Relaxed surfaces of GdPbPt (P-62m)

Miller indices refer to the conventional cell with roughly a = 7.7 Å, c = 4.0 Å. A slab's termination, or an adsorbate's site, needn't be the most stable one. Unless it was free, the lattice is the bulk crystal's, which may come from another functional.

A (0001) slab (6 Gd, 6 Pb and 6 Pt atoms, net moment 1.1 μB), relaxed in RPBE with the first 9 atoms held:
18
Lattice="7.8336 0 0 -3.9169 6.784 0 0 0 21.5919" pbc="T T F"
Pt 0 0 6.532
Gd 4.772 0.004 6.662
Gd 1.531 2.652 6.678
Gd -2.382 4.134 6.662
Pb 6.812 1.769 8.517
Pt 3.915 2.262 8.517
Pt 0.001 4.521 8.517
Pb 2.896 5.016 8.517
Pb -1.874 6.783 8.517
Pt 0.001 0.001 10.567
Gd 4.699 0.002 10.613
Gd 1.567 2.714 10.616
Gd -2.348 4.07 10.613
Pt 3.919 2.263 12.255
Pt 0.001 4.526 12.255
Pb 1.998 0.002 12.903
Pb -0.998 1.732 12.903
Pb 2.919 5.056 12.901

A (0001) slab (6 Gd, 6 Pb and 6 Pt atoms, net moment 1.1 μB), relaxed in RPBE with the first 9 atoms held:
18
Lattice="7.8336 0 0 -3.9169 6.784 0 0 0 21.5919" pbc="T T F"
Pb 2.002 0.002 6.207
Pb -1 1.734 6.207
Pb 2.917 5.053 6.207
Pt 3.918 2.263 6.858
Pt 0.001 4.525 6.858
Pt 0 0.001 8.517
Gd 4.661 0.001 8.517
Gd 1.586 2.747 8.517
Gd -2.33 4.037 8.517
Pb 6.784 1.812 10.549
Pb 2.872 4.974 10.546
Pb -1.823 6.781 10.549
Pt 3.91 2.264 10.828
Pt 0.005 4.518 10.828
Gd 4.82 0.003 12.517
Gd 1.508 2.611 12.508
Gd -2.407 4.175 12.517
Pt 3.915 6.782 12.483

A (0001) slab with C added as an adsorbate (1 C, 6 Gd, 6 Pb and 6 Pt atoms), relaxed in RPBE with the first 9 atoms held:
19
Lattice="3.9167 6.784 0 -7.8336 0 0 0 0 21.5919" pbc="T T F"
Pb -5.832 0.002 6.207
Pb -1 1.734 6.207
Pb 2.917 5.053 6.207
Pt -3.915 2.263 6.858
Pt 0.001 4.525 6.858
Gd -3.172 0.001 8.517
Pt 0 0.001 8.517
Gd 1.586 2.747 8.517
Gd -2.33 4.037 8.517
Pb -1.009 1.832 10.564
Pt -3.918 2.261 10.609
Pb 2.834 4.995 10.563
Pb -1.826 6.741 10.563
Pt 0.001 4.522 10.723
Pt -0.001 0 12.484
Gd -3.081 0.213 12.62
Gd -6.112 2.561 12.619
Gd -2.56 4.012 12.618
C -3.918 2.263 13.089

A (0001) slab with C added as an adsorbate (1 C, 6 Gd, 6 Pb and 6 Pt atoms, net moment 0.2 μB), relaxed in RPBE with the first 9 atoms held:
19
Lattice="3.9167 6.784 0 -7.8336 0 0 0 0 21.5919" pbc="T T F"
Pb -5.832 0.002 6.207
Pb -1 1.734 6.207
Pb 2.917 5.053 6.207
Pt -3.915 2.263 6.858
Pt 0.001 4.525 6.858
Gd -3.172 0.001 8.517
Pt 0 0.001 8.517
Gd 1.586 2.747 8.517
Gd -2.33 4.037 8.517
Pb -5.737 0 10.404
Pb -1.062 1.768 10.683
Pt -3.896 2.307 10.684
Pt 0.026 4.475 10.679
Pb 2.857 5.015 10.684
Gd 0.54 6.781 12.549
Pt -7.727 0.002 12.625
Gd -6.128 2.4 12.598
Gd -2.204 4.388 12.6
C -5.659 0.003 13.057

A (0001) slab (6 Gd, 6 Pb and 6 Pt atoms, net moment 0.1 μB), relaxed in RPBE with the first 9 atoms held:
18
Lattice="3.9167 6.784 0 -7.8336 0 0 0 0 21.5919" pbc="T T F"
Pb -5.832 0.002 6.207
Pb -1 1.734 6.207
Pb 2.917 5.053 6.207
Pt -3.915 2.263 6.858
Pt 0.001 4.525 6.858
Gd -3.172 0.001 8.517
Pt 0 0.001 8.517
Gd 1.586 2.747 8.517
Gd -2.33 4.037 8.517
Pb -5.737 0.001 10.544
Pb -4.958 4.97 10.547
Pb -1.052 1.809 10.554
Pt -3.918 2.261 10.803
Pt 0.005 4.516 10.785
Gd -6.312 2.61 12.504
Gd -2.392 4.179 12.509
Pt -3.914 6.782 12.476
Gd 0.89 6.769 12.508

A (0001) slab with CH3 added as an adsorbate (1 C, 6 Gd, 3 H, 6 Pb and 6 Pt atoms, net moment 0.3 μB), relaxed in RPBE with the first 9 atoms held:
22
Lattice="3.9167 6.784 0 -7.8336 0 0 0 0 21.5919" pbc="T T F"
Pb -5.832 0.002 6.207
Pb -1 1.734 6.207
Pb 2.917 5.053 6.207
Pt -3.915 2.263 6.858
Pt 0.001 4.525 6.858
Gd -3.172 0.001 8.517
Pt 0 0.001 8.517
Gd 1.586 2.747 8.517
Gd -2.33 4.037 8.517
Pb -5.727 0.075 10.559
Pb -1.121 1.786 10.555
Pt 0 4.522 10.551
Pb -4.905 4.923 10.558
Pt -3.92 2.263 11.125
Pt -0.001 0 12.469
Gd 1.361 2.717 12.542
Gd -2.251 4.243 12.544
Gd 0.882 6.615 12.545
C 0.005 4.522 14.318
H -0.57 3.697 14.797
H 1.009 4.436 14.793
H -0.421 5.434 14.795

A (0001) slab with CH3 added as an adsorbate (1 C, 6 Gd, 3 H, 6 Pb and 6 Pt atoms, net moment 0.8 μB), relaxed in RPBE with the first 9 atoms held:
22
Lattice="3.9167 6.784 0 -7.8336 0 0 0 0 21.5919" pbc="T T F"
Pb -5.832 0.002 6.207
Pb -1 1.734 6.207
Pb 2.917 5.053 6.207
Pt -3.915 2.263 6.858
Pt 0.001 4.525 6.858
Gd -3.172 0.001 8.517
Pt 0 0.001 8.517
Gd 1.586 2.747 8.517
Gd -2.33 4.037 8.517
Pb -0.999 1.776 10.599
Pb -4.91 5.01 10.602
Pb -1.843 6.783 10.604
Pt -3.891 2.263 10.871
Pt 0.033 4.52 10.86
Gd -6.263 2.588 12.521
Gd -2.338 4.201 12.529
Gd -2.894 0.001 12.566
Pt -3.72 6.783 12.798
C -1.061 0.015 14.57
H -1.71 0.916 14.693
H 2.201 5.904 14.708
H -0.419 0.02 15.461
